Relaxed point defects in AgGaO2 (Pna21)

Each is one defect in a periodic cell, named by the atoms that it adds and removes. Nearby atoms may have rearranged, and its site needn't be the most stable one. Unless it was free, the lattice is the bulk crystal's, which may come from another functional.

One Ga vacancy (Ag16Ga15O32, charge -3), loosely relaxed in r2SCAN:
63
Lattice="-5.5312 -7.1605 5.5044 5.5312 -7.1605 5.5044 -5.5312 7.1605 5.5044" pbc="T T T"
O -2.253 2.315 2.353
Ag -0.353 -0.931 2.757
Ag -2.926 -2.767 2.988
O -2.845 0.633 4.612
O -0.176 -4.218 4.654
O -3.507 -2.228 5.122
O -0.648 -1.265 5.095
Ag -3.024 -4.334 5.405
Ag 0.329 -6.308 5.569
Ga 0.364 -2.731 5.573
Ga -2.413 -0.895 5.587
Ag -5.02 1.034 5.613
Ag -2.598 2.743 5.556
Ga -5.166 4.414 5.578
O -2.784 -7.775 7.332
O 2.867 -7.859 7.4
O -5.657 -2.99 7.391
O 0.181 -3.017 7.388
O -2.378 -0.572 7.427
O -5.145 4.119 7.404
O -5.005 -5.959 7.806
O -2.179 -4.785 7.848
Ag -5.57 -0.909 7.838
O -2.029 2.338 7.836
O -7.526 2.363 7.763
O 0.548 -6.043 7.91
Ag -3.394 -2.772 7.881
O -4.78 1.173 7.976
Ga -3.228 -6.247 8.246
Ag -2.81 -9.839 8.324
Ga 2.317 -6.333 8.298
Ga -6.026 -4.497 8.302
Ga -0.407 -4.526 8.285
Ag -0.15 -0.927 8.352
Ga -2.995 0.864 8.408
Ga -5.8 2.676 8.353
Ag -0.119 -8.862 8.895
O 0.179 -11.629 9.974
O -3.25 -6.432 10.088
O -5.886 -4.183 10.14
O -0.268 -4.165 10.107
O -8.413 0.683 10.105
O -2.916 0.619 10.213
O -3.5 -2.377 10.468
O -8.997 -2.311 10.506
O -3.435 -9.414 10.641
O -0.753 -7.855 10.576
O -6.226 -1.182 10.648
Ag 0.05 -13.588 10.804
O -0.736 -1.31 10.753
Ag -5.484 -6.282 10.894
Ag -1.487 -10.618 10.992
Ga -2.496 -7.836 11.017
Ag -2.549 -4.416 10.963
Ga -5.247 -2.682 10.99
Ga -7.98 -0.841 11.046
Ga -2.528 -0.94 11.08
O -5.218 -3.086 12.799
O -2.504 -7.744 12.871
O -4.75 -6.06 13.143
Ag -2.974 -9.85 13.628
Ga -5.751 -4.619 13.72
Ga -3.025 -6.258 13.789

One Ga vacancy (Ag16Ga15O32, charge -2, atomic moments summing to 1 μB), relaxed in r2SCAN:
63
Lattice="-5.5312 -7.1605 5.5044 5.5312 -7.1605 5.5044 -5.5312 7.1605 5.5044" pbc="T T T"
O -2.235 2.313 2.344
Ag -0.362 -0.947 2.74
Ag -2.919 -2.786 2.98
O -2.867 0.629 4.602
O -0.198 -4.212 4.656
O -3.513 -2.219 5.084
O -0.639 -1.272 5.088
Ag -3.103 -4.302 5.433
Ag -2.608 2.742 5.535
Ag 0.329 -6.304 5.583
Ga 0.391 -2.736 5.564
Ga -2.395 -0.878 5.57
Ag -5.038 1.073 5.622
Ga -5.17 4.411 5.569
O -2.683 -7.775 7.341
O 2.849 -7.872 7.404
O -5.553 -3.044 7.399
O 0.213 -3.013 7.383
O -2.396 -0.584 7.412
O -5.141 4.102 7.396
O -4.98 -5.987 7.794
O -2.188 -4.76 7.786
O -2.051 2.34 7.849
O -7.539 2.369 7.786
O 0.532 -6.056 7.921
Ag -3.381 -2.69 7.92
Ag -5.66 -0.944 7.879
O -4.806 1.138 7.974
Ga -3.196 -6.248 8.226
Ag -2.807 -9.829 8.284
Ga 2.311 -6.329 8.283
Ga -6.009 -4.543 8.321
Ga -0.414 -4.518 8.262
Ag -0.154 -0.923 8.352
Ga -3.015 0.855 8.403
Ga -5.796 2.664 8.355
Ag -0.118 -8.817 8.936
O 0.181 -11.625 9.967
O -3.197 -6.433 10.069
O -0.28 -4.161 10.086
O -8.441 0.711 10.134
O -5.886 -4.199 10.152
O -2.937 0.597 10.204
O -3.51 -2.396 10.465
O -8.999 -2.301 10.51
O -3.398 -9.425 10.64
O -6.23 -1.187 10.565
O -0.714 -7.9 10.682
Ag 0.021 -13.594 10.794
O -0.748 -1.315 10.75
Ag -5.448 -6.299 10.884
Ag -1.433 -10.574 11.013
Ga -2.494 -7.829 11.034
Ag -2.539 -4.417 10.988
Ga -5.26 -2.68 10.99
Ga -7.972 -0.834 11.035
Ga -2.54 -0.955 11.08
O -5.261 -3.038 12.816
O -2.53 -7.74 12.891
O -4.764 -6.04 13.144
Ag -2.942 -9.865 13.631
Ga -5.771 -4.601 13.707
Ga -3.048 -6.247 13.812

One interstitial O atom (Ag16Ga16O33, charge -2), loosely relaxed in r2SCAN:
65
Lattice="-5.5312 -7.1605 5.5044 5.5312 -7.1605 5.5044 -5.5312 7.1605 5.5044" pbc="T T T"
O -2.076 2.435 2.316
Ag -0.026 -0.834 2.648
O -0.248 -4.234 4.429
O -2.843 0.638 4.599
O -3.47 -2.345 4.967
O -0.631 -1.27 4.976
Ag -5.311 0.96 5.328
Ga 0.321 -2.798 5.408
Ga -2.377 -0.914 5.441
Ag -2.559 2.835 5.45
Ga -5.059 4.478 5.419
Ag 0.498 -6.133 5.517
Ag 3.048 -4.621 5.499
Ga -5.228 -2.654 5.512
Ag -5.281 -6.362 5.625
Ag -2.571 -4.26 5.647
O -1.7 -5.855 6.881
O 0.037 -3.179 7.187
O -5.387 4.113 7.205
O 3.193 -7.716 7.328
O -5.339 -2.818 7.346
O -2.543 -0.661 7.261
O -3.065 -7.913 7.545
O -4.891 1.102 7.741
O -4.766 -5.712 7.814
O -7.686 2.307 7.761
O -2.108 2.299 7.833
O 0.747 -6.14 7.878
Ag -2.944 -9.99 8.118
Ag 2.521 -9.819 8.136
Ag -0.195 -1.092 8.122
Ga -5.882 2.619 8.139
Ag -0.473 -8.091 8.238
Ga -0.438 -4.694 8.168
Ag -2.954 -2.637 8.229
Ga -3.128 0.803 8.198
Ga 2.528 -6.263 8.283
Ga -3.011 -6.151 8.326
Ga -5.854 -4.324 8.281
Ag -5.984 -0.898 8.517
O -2.148 -4.536 8.975
O 0.463 -4.172 9.833
O -2.916 0.511 10.006
O -0.227 -11.347 10.131
O -3.209 -6.741 10.12
O -5.827 -4.057 10.11
O -8.627 0.692 10.087
O -0.645 -1.272 10.452
O -3.403 -9.701 10.639
O -0.706 -8.328 10.583
O -3.469 -2.364 10.683
O -8.843 -2.124 10.659
O -6.191 -1.067 10.838
Ag -5.318 -6.202 10.937
Ga -2.504 -8.135 11.034
Ga -2.373 -0.943 11.014
Ag -2.241 -4.584 11.122
Ga -5.233 -2.626 11.108
Ga -7.939 -0.536 11.299
O -2.589 -7.836 12.868
O -5.317 -3.036 12.917
O -4.941 -6.047 13.322
Ga -3.164 -6.34 13.783
Ga -5.875 -4.539 13.824
Ag -3.241 -9.878 13.886

One interstitial O atom (Ag16Ga16O33, charge -1, atomic moments summing to 1 μB), loosely relaxed in r2SCAN:
65
Lattice="-5.5312 -7.1605 5.5044 5.5312 -7.1605 5.5044 -5.5312 7.1605 5.5044" pbc="T T T"
O -1.986 2.406 2.298
Ag -0.017 -0.789 2.718
O -0.234 -4.238 4.488
O -2.838 0.657 4.625
O -3.486 -2.324 4.948
O -0.653 -1.285 5.046
Ag -5.335 0.851 5.334
Ag -5.259 -6.366 5.531
Ag 3.035 -4.655 5.51
Ga 0.32 -2.801 5.483
Ga -5.231 -2.703 5.511
Ga -2.404 -0.894 5.476
Ag -2.531 2.799 5.488
Ga -5.166 4.48 5.468
Ag 0.3 -6.221 5.621
Ag -2.547 -4.145 5.67
O -1.525 -5.53 6.912
O 3.192 -7.712 7.347
O 0.181 -3.079 7.303
O -5.243 -2.903 7.341
O -2.629 -0.628 7.292
O -5.454 4.2 7.274
O -2.643 -7.877 7.436
O -4.686 -5.824 7.746
O -4.965 1.167 7.737
O -7.721 2.356 7.723
O 0.804 -6.026 7.945
O -2.187 2.31 7.884
Ag 2.377 -9.778 8.132
Ag -0.211 -0.976 8.12
Ag -3.13 -9.913 8.234
Ag -0.235 -8.032 8.201
Ga -2.902 -6.175 8.218
Ga -0.395 -4.58 8.245
Ag -2.881 -2.591 8.21
Ga -3.227 0.833 8.245
Ga -5.935 2.675 8.189
Ga 2.581 -6.25 8.306
Ga -5.753 -4.414 8.262
Ag -5.975 -0.919 8.3
O -2.227 -4.494 8.96
O -3.092 -6.729 10.041
O 0.246 -4.231 10.011
O -0.239 -11.376 10.118
O -5.75 -4.175 10.092
O -3.148 0.478 10.068
O -8.54 0.651 10.087
O -0.697 -1.249 10.447
O -3.416 -9.695 10.62
O -0.705 -8.383 10.601
O -8.936 -2.251 10.617
O -6.189 -1.185 10.614
O -3.416 -2.46 10.795
Ag -5.248 -6.295 10.924
Ga -2.496 -8.144 11.017
Ga -2.423 -0.93 11.039
Ag -2.315 -4.637 11.059
Ga -5.225 -2.699 11.057
Ga -7.941 -0.766 11.106
O -2.654 -7.801 12.834
O -5.46 -3.011 12.871
O -4.939 -5.986 13.319
Ag -3.098 -9.91 13.839
Ga -3.168 -6.301 13.783
Ga -5.948 -4.518 13.806

One interstitial Ag atom (Ag17Ga16O32, charge +1), loosely relaxed in r2SCAN:
65
Lattice="-5.5312 -7.1605 5.5044 5.5312 -7.1605 5.5044 -5.5312 7.1605 5.5044" pbc="T T T"
O -2.072 2.497 2.405
Ag -0.154 -0.765 2.785
O -0.027 -4.221 4.607
O -3.039 0.692 4.614
O -0.715 -1.261 5.043
Ag -1.689 -5.45 5.081
O -3.511 -2.232 5.066
Ag -5.397 -6.264 5.422
Ga -5.298 -2.608 5.48
Ga -2.436 -0.773 5.508
Ag -5.337 0.8 5.547
Ag 0.622 -6.649 5.634
Ag 3.092 -4.488 5.576
Ga 0.307 -2.698 5.594
Ag -2.238 2.612 5.587
Ga -5.174 4.398 5.576
Ag -2.749 -3.559 6.521
O -2.525 -7.764 7.298
O -5.359 -2.845 7.317
O -2.472 -0.475 7.328
O 3.091 -7.681 7.418
O 0.103 -2.936 7.408
O -5.384 4.258 7.399
O -4.834 -5.845 7.689
O 0.745 -5.863 7.804
O -4.819 1.265 7.815
O -7.636 2.378 7.912
O -2.13 2.525 7.922
O -2.061 -4.831 7.981
Ag -0.198 -7.931 8.153
Ga -3.134 -6.305 8.242
Ga -5.814 -4.378 8.247
Ag -5.915 -0.713 8.224
Ag 2.533 -9.809 8.261
Ga 2.496 -6.178 8.305
Ag -0.223 -0.812 8.28
Ga -3.059 0.987 8.293
Ga -5.838 2.727 8.275
Ag -3.147 -9.723 8.367
Ga -0.297 -4.455 8.367
Ag -3.432 -2.073 8.615
O -8.738 0.347 10.01
O -0.169 -11.321 10.114
O -3.131 -6.588 10.062
O -5.551 -4.186 10.064
O -2.849 0.577 10.096
O -0.214 -4.253 10.186
O -0.763 -8.337 10.438
O -6.23 -1.295 10.506
O -8.926 -2.577 10.644
O -0.59 -1.263 10.579
O -3.449 -9.581 10.69
O -3.367 -2.37 10.795
Ag -5.384 -6.31 10.923
Ga -2.499 -8.037 10.984
Ag -2.481 -4.571 11.021
Ga -8 -1.049 11.012
Ga -5.175 -2.709 11.084
Ga -2.299 -0.883 11.123
O -2.563 -7.728 12.798
O -5.323 -2.898 12.9
O -4.917 -5.872 13.243
Ga -3.188 -6.267 13.709
Ag -3.131 -9.752 13.787
Ga -5.873 -4.395 13.805

One interstitial Ga atom (Ag16Ga17O32, charge +3), loosely relaxed in r2SCAN:
65
Lattice="-5.5312 -7.1605 5.5044 5.5312 -7.1605 5.5044 -5.5312 7.1605 5.5044" pbc="T T T"
Ag -0.193 -0.961 2.565
O -3 0.821 4.503
O -0.072 -4.128 4.59
O -0.577 -0.989 4.912
O -3.19 -2.387 5.222
Ag -2.111 -4.847 5.321
Ag 2.98 -4.529 5.337
Ga -2.331 -0.655 5.298
Ga -5.077 -2.712 5.424
Ag -5.185 0.87 5.406
Ag 0.273 -6.41 5.497
Ag -5.479 -6.348 5.529
Ga 0.241 -2.541 5.458
Ga -5.255 4.411 5.484
Ag -2.345 2.812 5.628
O -0.699 -2.816 7.132
Ga -2.739 -2.679 7.104
O -2.602 -0.725 7.207
O -2.528 -7.822 7.333
O -4.746 -3.001 7.291
O -5.281 4.119 7.298
O 3.039 -7.557 7.4
O 0.751 -5.66 7.67
O -7.526 -4.484 7.733
O -4.926 -5.946 7.842
O -2.294 -4.699 7.822
O -4.914 1.123 7.771
O -2.141 2.28 7.867
Ag 2.418 -9.717 8.142
O -7.652 2.459 8.106
Ag -0.163 -7.794 8.222
Ga -3.187 -6.367 8.215
Ga 2.529 -5.973 8.182
Ga -0.417 -4.371 8.19
Ga -5.753 -4.343 8.231
Ag -5.855 -1.038 8.205
Ga -3.155 0.774 8.222
Ag -3.056 -9.884 8.342
Ag -0.18 -0.781 8.295
Ga -5.793 2.66 8.295
Ag -3 -3.51 9.485
O -2.894 -6.636 10.016
O -0.336 -4.19 10.006
O -5.636 -4.045 10.049
O -3.053 0.546 10.041
O -0.117 -11.395 10.13
O -8.767 0.529 10.142
O -9.036 -2.438 10.482
O -0.763 -1.3 10.505
O -6.32 -1.188 10.493
O -0.604 -8.429 10.578
O -3.461 -9.572 10.913
Ga -2.374 -8.093 11.035
Ag -5.12 -6.081 10.981
O -3.533 -2.288 11.019
Ga -8.08 -0.944 11.008
Ga -2.438 -0.807 11.107
Ga -5.354 -2.601 11.173
Ag -2.156 -5.096 11.45
O -2.474 -7.643 12.841
O -5.537 -2.873 12.984
O -4.881 -5.901 13.275
Ag -3.148 -9.683 13.725
Ga -3.161 -6.249 13.844
Ga -5.922 -4.47 13.822

One interstitial Ga atom (Ag16Ga17O32, charge +1), loosely relaxed in r2SCAN:
65
Lattice="-5.5312 -7.1605 5.5044 5.5312 -7.1605 5.5044 -5.5312 7.1605 5.5044" pbc="T T T"
O -2.03 2.422 2.365
Ag -0.244 -0.881 2.626
O -0.367 -4.076 4.457
O -3.095 0.606 4.525
O -0.754 -1.109 4.934
Ag 0.314 -6.166 5.016
O -3.566 -2.335 5.072
Ga 0.21 -2.608 5.402
Ag -5.36 0.89 5.432
Ga -5.253 4.465 5.4
Ag 2.909 -4.396 5.505
Ga -2.495 -0.86 5.492
Ag -2.633 2.659 5.545
Ag -5.255 -6.361 5.63
Ag -2.558 -4.327 5.662
Ga -5.243 -2.805 5.798
O -0.084 -2.889 7.22
O -5.296 4.206 7.221
O 3.033 -7.756 7.295
O -2.562 -0.638 7.316
O -2.671 -7.844 7.397
Ga -0.73 -7.155 7.368
O 0.827 -5.798 7.498
O -1.758 -5.443 7.645
O -5.163 -2.937 7.628
O -7.593 2.311 7.671
O -4.807 1.248 7.766
O -2.017 2.372 7.829
O -4.878 -5.864 7.963
Ag 2.772 -9.894 8.13
Ag -0.2 -0.805 8.124
Ga -5.857 2.725 8.145
Ga 2.509 -6.247 8.204
Ga -0.254 -4.421 8.176
Ag -5.824 -0.792 8.232
Ga -3.036 0.888 8.216
Ag -3.063 -9.971 8.273
Ag -2.878 -2.784 8.278
Ga -3.215 -6.366 8.445
Ga -5.868 -4.399 8.502
Ag 0.519 -8.38 8.985
O -0.289 -4.2 9.99
O -2.946 0.659 10.05
O -2.993 -6.538 10.246
O -8.436 0.701 10.181
O -0.275 -11.4 10.299
O -5.877 -4.082 10.314
O -9.014 -2.39 10.436
O -0.705 -1.211 10.454
O -3.533 -9.47 10.581
O -3.543 -2.274 10.553
Ag -2.622 -4.355 10.854
O -0.722 -8.449 10.966
Ga -8.161 -0.9 11.003
Ga -2.438 -0.847 10.967
O -6.249 -1.023 11.142
Ga -2.504 -8.059 11.179
Ag -5.372 -6.243 11.167
Ga -5.223 -2.636 11.235
O -2.628 -7.81 13.008
O -5.186 -2.986 13.045
O -4.839 -5.91 13.473
Ag -3.182 -9.956 13.604
Ga -3.073 -6.235 13.852
Ga -5.841 -4.449 13.959

One interstitial Ga atom (Ag16Ga17O32, charge +2, atomic moments summing to 0.7 μB), loosely relaxed in r2SCAN:
65
Lattice="-5.5312 -7.1605 5.5044 5.5312 -7.1605 5.5044 -5.5312 7.1605 5.5044" pbc="T T T"
O -2.055 2.419 2.37
Ag -0.245 -0.889 2.614
O -0.364 -4.081 4.465
O -3.128 0.574 4.522
O -0.748 -1.108 4.928
Ag 0.326 -6.166 4.987
O -3.561 -2.343 5.066
Ga 0.213 -2.61 5.406
Ag -5.375 0.9 5.424
Ga -5.248 4.463 5.405
Ag 2.902 -4.389 5.49
Ga -2.488 -0.87 5.498
Ag -2.621 2.629 5.548
Ag -5.249 -6.37 5.628
Ag -2.564 -4.309 5.668
Ga -5.243 -2.802 5.79
O -0.097 -2.896 7.223
O -5.29 4.218 7.227
O 2.994 -7.774 7.295
Ga -0.772 -7.123 7.315
O -2.542 -0.645 7.322
O -2.638 -7.858 7.423
O 0.774 -5.872 7.566
O -1.77 -5.446 7.636
O -5.19 -2.932 7.622
O -7.579 2.315 7.669
O -4.784 1.259 7.761
O -2.004 2.375 7.819
O -4.891 -5.869 7.965
Ag 2.791 -9.904 8.117
Ag -0.171 -0.789 8.108
Ga -5.845 2.728 8.147
Ga 2.509 -6.258 8.209
Ga -0.273 -4.419 8.189
Ag -5.797 -0.767 8.202
Ga -3.015 0.888 8.217
Ag -3.082 -9.995 8.304
Ag -2.908 -2.776 8.265
Ga -3.228 -6.374 8.45
Ga -5.886 -4.396 8.501
Ag 0.509 -8.381 8.964
O -0.29 -4.202 9.998
O -2.94 0.664 10.055
O -2.975 -6.527 10.247
O -8.426 0.694 10.192
O -0.279 -11.399 10.3
O -5.867 -4.084 10.316
O -0.701 -1.212 10.45
O -9 -2.404 10.452
O -3.542 -2.276 10.547
O -3.526 -9.463 10.603
Ag -2.647 -4.348 10.836
O -0.708 -8.432 10.92
Ga -8.161 -0.909 11.015
Ga -2.435 -0.847 10.965
Ga -2.493 -8.046 11.185
Ag -5.367 -6.265 11.187
Ga -5.222 -2.633 11.233
O -6.233 -1.007 11.151
O -2.6 -7.805 13.016
O -5.215 -2.933 13.058
O -4.817 -5.882 13.468
Ag -3.198 -9.949 13.609
Ga -3.055 -6.226 13.861
Ga -5.836 -4.434 13.96

O in place of one Ag atom (Ag15Ga16O33, charge +1), loosely relaxed in r2SCAN:
64
Lattice="-5.5312 -7.1605 5.5044 5.5312 -7.1605 5.5044 -5.5312 7.1605 5.5044" pbc="T T T"
O -2.122 2.358 2.333
Ag -0.183 -0.921 2.68
O -0.59 -4.096 4.596
O -3.018 0.583 4.643
Ag -2.689 -4.49 5.094
O -3.338 -2.457 5.187
O -0.619 -1.118 5.15
O -4.665 -5.011 5.349
Ag 0.297 -6.163 5.505
Ga 0.287 -2.675 5.503
Ag -2.634 2.7 5.483
Ga -5.223 4.49 5.496
Ag 2.908 -4.477 5.56
Ga -2.379 -0.861 5.581
Ag -5.275 0.966 5.592
Ga -5.125 -2.578 5.723
O -2.622 -7.731 7.339
O 0.273 -3.042 7.299
O -5.31 4.144 7.324
O 3.01 -7.77 7.399
O -2.652 -0.621 7.385
O -5.314 -2.943 7.484
O -2.103 -4.778 7.682
O -7.71 2.387 7.71
O 0.644 -6.02 7.85
O -2.136 2.351 7.938
O -4.946 1.189 7.965
Ag -2.979 -9.835 8.125
O -4.906 -5.991 8.118
Ag 2.478 -9.813 8.178
Ga -0.35 -4.506 8.234
Ga -5.963 2.697 8.238
Ag -0.331 -8.098 8.268
Ga 2.416 -6.293 8.313
Ga -3.1 -6.222 8.266
Ga -5.897 -4.481 8.334
Ag -0.336 -1.034 8.317
Ga -3.162 0.856 8.343
Ag -2.951 -2.733 8.367
Ag -5.965 -0.916 8.438
O -8.088 0.687 9.976
O -0.045 -11.305 10.148
O -2.822 -6.56 10.072
O -0.191 -4.184 10.055
O -5.897 -4.139 10.17
O -3.013 0.615 10.166
O -3.47 -9.588 10.486
O -0.635 -8.389 10.616
O -8.973 -2.303 10.576
O -0.691 -1.216 10.566
O -3.455 -2.36 10.67
O -6.168 -1.172 10.764
Ag -2.558 -4.444 10.863
Ga -2.439 -8.106 10.974
Ag -5.124 -6.186 10.96
Ga -7.961 -0.836 11.046
Ga -5.219 -2.706 11.101
Ga -2.403 -0.87 11.076
O -2.605 -7.832 12.792
O -5.31 -3.061 12.927
O -4.895 -6.088 13.391
Ga -3.094 -6.314 13.683
Ga -5.876 -4.599 13.725
Ag -3.037 -9.88 13.783

O in place of one Ag atom (Ag15Ga16O33, charge +3), loosely relaxed in r2SCAN:
64
Lattice="-5.5312 -7.1605 5.5044 5.5312 -7.1605 5.5044 -5.5312 7.1605 5.5044" pbc="T T T"
Ag -0.049 -0.896 2.411
O -2.18 2.387 2.432
O -0.318 -4.103 4.481
O -3.071 0.593 4.687
O -0.516 -1.041 5.005
Ag -2.618 -4.535 5.24
O -3.235 -2.411 5.218
Ga 0.347 -2.636 5.406
Ag -5.37 0.852 5.355
Ga -5.214 4.425 5.425
Ag 0.245 -6.084 5.48
Ag 2.869 -4.651 5.584
Ga -2.277 -0.837 5.56
Ag -2.602 2.681 5.561
Ga -4.984 -2.675 5.74
O 0.21 -3.021 7.223
O -3.019 -7.768 7.288
O -5.274 4.181 7.276
O 3.102 -7.764 7.439
O -2.413 -0.587 7.394
O -5.186 -3.05 7.511
O -2.173 -4.801 7.671
O -7.636 2.352 7.668
O 0.627 -6.029 7.822
O -4.857 1.17 7.774
Ag -2.854 -9.862 8.085
O -2.068 2.369 8.065
Ga -0.388 -4.502 8.158
Ga -5.872 2.668 8.168
Ag 2.555 -9.893 8.292
Ag -0.426 -8.055 8.281
Ga -3.093 -6.253 8.328
Ga 2.392 -6.32 8.348
Ga -3.114 0.849 8.31
Ga -5.959 -4.457 8.411
Ag -2.916 -2.641 8.376
Ag -0.255 -0.997 8.392
Ag -5.797 -0.907 8.44
O -4.969 -6.061 8.631
O -0.293 -4.214 10.004
O -8.438 0.634 9.981
O 0.192 -11.446 10.146
O -2.543 -6.604 10.071
O -3.121 0.523 10.149
O -5.944 -4.057 10.252
O -3.357 -9.654 10.514
O -8.96 -2.406 10.501
O -0.541 -8.526 10.623
O -0.667 -1.222 10.593
O -3.455 -2.392 10.724
Ag -2.602 -4.455 10.836
Ag -5.005 -6.105 10.899
O -6.229 -1.078 10.86
O -0.58 -12.296 10.97
Ga -2.331 -8.194 11.01
Ga -8.074 -0.847 11
Ga -2.398 -0.894 11.109
Ga -5.248 -2.613 11.178
O -2.482 -7.863 12.818
O -5.271 -2.999 13.008
O -4.843 -6.065 13.11
Ag -3.147 -9.852 13.708
Ga -3.051 -6.329 13.653
Ga -5.79 -4.599 13.734

O in place of one Ag atom (Ag15Ga16O33, charge -1), relaxed in r2SCAN:
64
Lattice="-5.5312 -7.1605 5.5044 5.5312 -7.1605 5.5044 -5.5312 7.1605 5.5044" pbc="T T T"
O -2.139 2.349 2.37
Ag -0.191 -0.929 2.679
O -0.256 -4.167 4.557
O -2.936 0.61 4.667
O -3.463 -2.337 5.149
O -0.67 -1.216 5.086
Ag -2.684 -4.514 5.391
Ag 0.205 -6.192 5.545
Ga 0.349 -2.692 5.477
Ga -5.202 4.46 5.501
Ag 2.79 -4.526 5.598
Ga -2.405 -0.888 5.592
Ag -5.172 1.072 5.584
Ag -2.528 2.704 5.616
Ga -5.204 -2.478 5.708
O 0.269 -3.062 7.286
O -5.235 4.118 7.321
O -2.664 -7.811 7.359
O 2.988 -7.826 7.441
O -2.541 -0.684 7.422
O -5.286 -2.909 7.486
O -2.085 -4.833 7.728
O -7.605 2.32 7.742
O 0.646 -6.07 7.909
O -4.839 1.15 7.904
O -2.014 2.227 7.905
O -4.911 -5.955 7.961
Ag -2.877 -9.964 8.205
Ga -3.135 -6.268 8.239
Ga -0.328 -4.531 8.223
Ag 2.526 -9.938 8.348
Ag -0.351 -8.222 8.288
Ga 2.431 -6.323 8.344
Ga -5.9 -4.459 8.286
Ga -5.858 2.658 8.251
Ag -2.957 -2.777 8.363
Ag -0.225 -1.012 8.366
Ga -3.083 0.796 8.365
Ag -5.832 -0.887 8.512
O 0.308 -11.999 10.025
O -0.241 -4.161 10.031
O -8.324 0.558 10.012
O -2.919 -6.525 10.063
O -5.85 -4.126 10.116
O -3.047 0.547 10.188
O -0.688 -10.88 10.275
O -3.428 -9.483 10.51
O -8.961 -2.398 10.549
O -0.591 -8.151 10.645
O -0.682 -1.24 10.604
O -3.448 -2.375 10.67
Ag -5.271 -6.25 10.827
O -6.178 -1.209 10.832
Ag -2.552 -4.456 10.922
Ga -2.404 -8.018 10.99
Ga -7.999 -0.899 11.045
Ga -5.201 -2.74 11.128
Ga -2.399 -0.902 11.118
O -2.438 -7.846 12.824
O -5.256 -3.158 12.927
O -4.774 -6.189 13.108
Ag -3.039 -9.85 13.734
Ga -3.038 -6.359 13.723
Ga -5.74 -4.744 13.742

O in place of one Ag atom (Ag15Ga16O33, charge +2, atomic moments summing to 1 μB), loosely relaxed in r2SCAN:
64
Lattice="-5.5312 -7.1605 5.5044 5.5312 -7.1605 5.5044 -5.5312 7.1605 5.5044" pbc="T T T"
O -2.151 2.357 2.376
Ag -0.1 -0.905 2.474
O -0.607 -4.092 4.569
O -3.081 0.568 4.657
O -0.626 -1.101 5.018
Ag -2.671 -4.503 5.067
O -3.318 -2.486 5.244
O -4.611 -5.08 5.341
Ag 0.304 -6.139 5.477
Ga 0.268 -2.649 5.457
Ag -2.613 2.679 5.546
Ga -5.198 4.473 5.459
Ag 2.904 -4.469 5.6
Ga -2.365 -0.861 5.567
Ag -5.3 0.969 5.568
Ga -5.113 -2.616 5.761
O -2.78 -7.722 7.291
O 0.22 -3.005 7.264
O -5.319 4.17 7.311
O 3.068 -7.758 7.427
O -2.589 -0.595 7.384
O -5.298 -2.983 7.528
O -2.15 -4.764 7.672
O 0.618 -6.009 7.829
O -4.939 1.197 7.946
O -2.128 2.377 7.999
Ag -2.907 -9.818 8.077
Ag 2.462 -9.793 8.216
Ga -0.378 -4.487 8.199
Ga -5.974 2.696 8.211
Ag -0.382 -8.064 8.278
Ga 2.38 -6.304 8.332
Ga -3.122 -6.209 8.278
O -4.964 -6.035 8.315
Ga -5.94 -4.479 8.41
Ag -2.955 -2.702 8.36
Ag -0.366 -1.038 8.393
Ga -3.156 0.867 8.351
Ag -5.945 -0.916 8.462
O -8.04 0.683 9.93
O -0.258 -4.164 10.027
O -2.735 -6.564 10.06
O -0.006 -11.359 10.194
O -5.908 -4.123 10.235
O -3.013 0.605 10.175
O -3.479 -9.594 10.448
O -8.96 -2.324 10.506
O -0.621 -8.448 10.615
O -0.639 -1.168 10.643
O -3.428 -2.372 10.703
Ag -2.589 -4.458 10.83
O -6.16 -1.154 10.819
Ga -2.422 -8.136 10.958
Ag -5.094 -6.203 10.986
Ga -7.97 -0.846 11.011
Ga -5.207 -2.686 11.147
Ga -2.389 -0.863 11.094
O -2.601 -7.845 12.775
O -5.301 -3.047 12.975
O -2.189 -4.763 13.168
O -4.9 -6.102 13.368
Ga -3.088 -6.312 13.647
Ag -3.042 -9.877 13.691
Ga -5.856 -4.601 13.759

O in place of one Ag atom (Ag15Ga16O33, charge -2, atomic moments summing to 1 μB), loosely relaxed in r2SCAN:
64
Lattice="-5.5312 -7.1605 5.5044 5.5312 -7.1605 5.5044 -5.5312 7.1605 5.5044" pbc="T T T"
Ag -0.212 -0.978 2.644
O -2.162 2.666 3.422
O -0.183 -4.18 4.558
O -3.075 0.477 4.627
O -3.368 -2.515 5.087
O -0.638 -1.164 5.095
Ga -5.169 -2.793 5.412
Ag -5.253 0.975 5.426
Ag 0.302 -6.325 5.548
Ag -2.471 -4.635 5.452
Ga 0.357 -2.668 5.465
Ga -2.437 -0.979 5.521
Ag -2.218 2.557 5.535
Ga -5.188 4.525 5.512
Ag 3.052 -4.231 5.684
O 3.861 -5.774 6.876
O -5.402 -3.166 7.203
O -2.336 -7.719 7.32
O 0.294 -2.91 7.294
O -2.591 -0.677 7.349
O -5.337 4.074 7.314
O 2.794 -7.941 7.564
O -2.172 2.326 7.681
O 0.794 -5.843 7.816
O -2.041 -4.735 7.779
O -4.925 1.089 7.825
O -7.653 2.26 7.778
O -4.776 -6.146 7.994
Ag 2.501 -10.027 8.13
Ag -3.069 -9.793 8.113
Ga -5.918 -4.698 8.127
Ag -5.731 -1.097 8.135
Ag -0.034 -8.04 8.19
Ga -0.272 -4.397 8.224
Ga -2.986 -6.258 8.265
Ga 2.579 -6.198 8.296
Ga -3.138 0.829 8.27
Ga -5.896 2.599 8.261
Ag -3.177 -2.734 8.418
Ag -0.421 -0.959 8.424
O -0.343 -11.303 9.94
O -5.155 -4.126 9.867
O -0.231 -4.102 10.047
O -8.491 0.545 10.02
O -2.777 -6.493 10.095
O -3.009 0.732 10.084
O -3.394 -9.521 10.457
O -6.184 -1.219 10.459
O -0.571 -8.375 10.576
O -8.913 -2.425 10.666
O -3.313 -2.07 10.674
O -0.59 -1.096 10.702
Ag -5.238 -6.178 10.833
Ga -2.344 -8.044 10.949
Ag -2.525 -4.269 10.92
Ga -5.062 -2.623 10.932
Ga -7.936 -0.895 10.997
Ga -2.263 -0.519 11.259
O -5.416 -3.015 12.712
O -2.642 -7.825 12.762
O -4.933 -6.015 13.225
Ag -2.847 -9.797 13.657
Ga -3.192 -6.349 13.735
Ga -5.914 -4.514 13.679
